Relaxed crystal structures

LiGdSi (P-62m), relaxed in r2SCAN:
{"group": "P-62m", "cell": {"a": 7.1, "c": 4.26}, "sites": [["Gd", "3g", 0.576, 0, 0.5], ["Li", "3f", 0.2319, 0, 0], ["Si", "2c", "1/3", "2/3", 0], ["Si", "1b", 0, 0, 0.5]]}

GdAlSi (I41md), relaxed in r2SCAN:
{"group": "I4_1md", "cell": {"a": 4.137, "c": 14.454}, "sites": [["Gd", "4a", 0, 0, 0], ["Al", "4a", 0, 0, 0.4161], ["Si", "4a", 0, 0, 0.5814]]}

GdScSi (I4/mmm), relaxed in r2SCAN:
{"group": "I4/mmm", "cell": {"a": 4.225, "c": 15.596}, "sites": [["Gd", "4e", 0, 0, 0.3216], ["Sc", "4c", 0, 0.5, 0], ["Si", "4e", 0, 0, 0.1241]]}

GdBeGa (P-6m2), relaxed in r2SCAN:
{"group": "P-6m2", "cell": {"a": 4.145, "c": 3.797}, "sites": [["Gd", "1a", 0, 0, 0], ["Be", "1d", "1/3", "2/3", 0.5], ["Ga", "1f", "2/3", "1/3", 0.5]]}

YBeGa (P-6m2), no spin, relaxed in r2SCAN:
{"group": "P-6m2", "cell": {"a": 4.131, "c": 3.732}, "sites": [["Y", "1a", 0, 0, 0], ["Be", "1d", "1/3", "2/3", 0.5], ["Ga", "1f", "2/3", "1/3", 0.5]]}
